Relaxed structures: InAs0.1875P0.6875Sb0.125/In0.5Ga0.5Sb on GaSb(001)

Each layer is strained to the substrate's lattice, and an alloy is one quasirandom cell.

A superlattice of the two layers (As5Ga12In36P17Sb26), relaxed in r2SCAN:
96
Lattice="8.6394 0 0 0 8.6394 0 0 0 37.192" pbc="T T T"
In 4.364 8.615 0.726
In 8.592 8.615 0.735
In 4.377 4.339 0.795
In 8.579 4.338 0.755
As 2.153 4.332 2.237
As 2.164 8.621 2.216
P 6.473 8.638 2.189
P 6.485 4.317 2.254
In 6.482 2.129 3.644
In 6.466 6.506 3.631
In 2.162 2.153 3.744
In 2.176 6.482 3.761
P 4.363 2.139 5.123
P 8.601 2.137 5.116
P 4.368 6.496 5.135
P 8.593 6.499 5.066
In 4.46 4.313 6.522
In 8.514 4.348 6.463
In 8.586 8.605 6.541
In 4.379 0.001 6.596
P 6.515 4.347 8.05
As 2.133 8.597 8.039
P 6.51 8.615 8.046
Sb 2.141 4.341 8.059
In 6.595 2.156 9.421
In 6.495 6.491 9.538
In 1.994 2.05 9.603
In 2.156 6.568 9.723
Sb 4.351 2.134 11.052
P 8.56 2.137 11.077
P 4.375 6.52 11.057
P 8.591 6.503 11.071
In 8.581 4.328 12.485
In 8.554 8.632 12.538
In 4.373 4.456 12.563
In 4.4 8.517 12.656
As 2.148 4.34 13.977
P 6.489 4.346 13.999
As 2.128 8.624 14.03
P 6.511 8.616 14.099
In 6.464 2.194 15.439
In 2.178 2.184 15.511
In 6.501 6.447 15.486
In 2.14 6.46 15.532
P 4.351 2.164 16.94
P 8.612 2.27 16.883
P 8.625 6.381 16.931
P 4.334 6.472 16.921
In 8.612 0.016 18.23
Ga 4.341 4.331 18.17
Ga 8.613 4.321 18.178
Ga 4.352 8.621 18.162
Sb 2.161 4.315 19.653
Sb 6.472 4.377 19.744
Sb 2.284 0.01 19.767
Sb 6.358 8.572 19.864
In 2.202 6.441 21.438
Ga 6.435 6.435 21.396
In 2.221 2.205 21.456
In 6.431 2.197 21.478
Sb 8.527 6.475 22.986
Sb 0.013 2.149 23.131
Sb 4.433 6.383 23.117
Sb 4.32 2.269 23.277
Ga 4.371 4.378 24.825
In 8.607 4.361 24.799
In 4.358 8.597 24.82
In 8.592 8.584 24.809
Sb 2.262 4.428 26.388
Sb 6.393 4.326 26.507
Sb 2.154 8.532 26.506
Sb 6.476 0.005 26.623
In 2.198 2.198 28.071
Ga 6.439 2.201 28.095
Ga 2.198 6.44 28.077
Ga 6.449 6.448 28.084
Sb 0.004 6.382 29.552
Sb 8.543 2.275 29.656
Sb 4.325 6.472 29.667
Sb 4.415 2.158 29.779
Ga 8.595 4.367 31.241
In 8.612 8.612 31.221
Ga 4.349 4.354 31.261
Ga 4.366 8.595 31.262
Sb 2.147 4.329 32.72
Sb 2.25 0.002 32.808
Sb 6.478 4.425 32.839
Sb 6.408 8.533 32.92
In 2.179 2.195 34.509
In 6.466 2.182 34.504
In 2.167 6.456 34.517
Ga 6.46 6.454 34.532
Sb 8.544 6.471 36.141
Sb -0.001 2.163 36.222
Sb 4.406 6.446 36.166
Sb 4.326 2.187 36.251
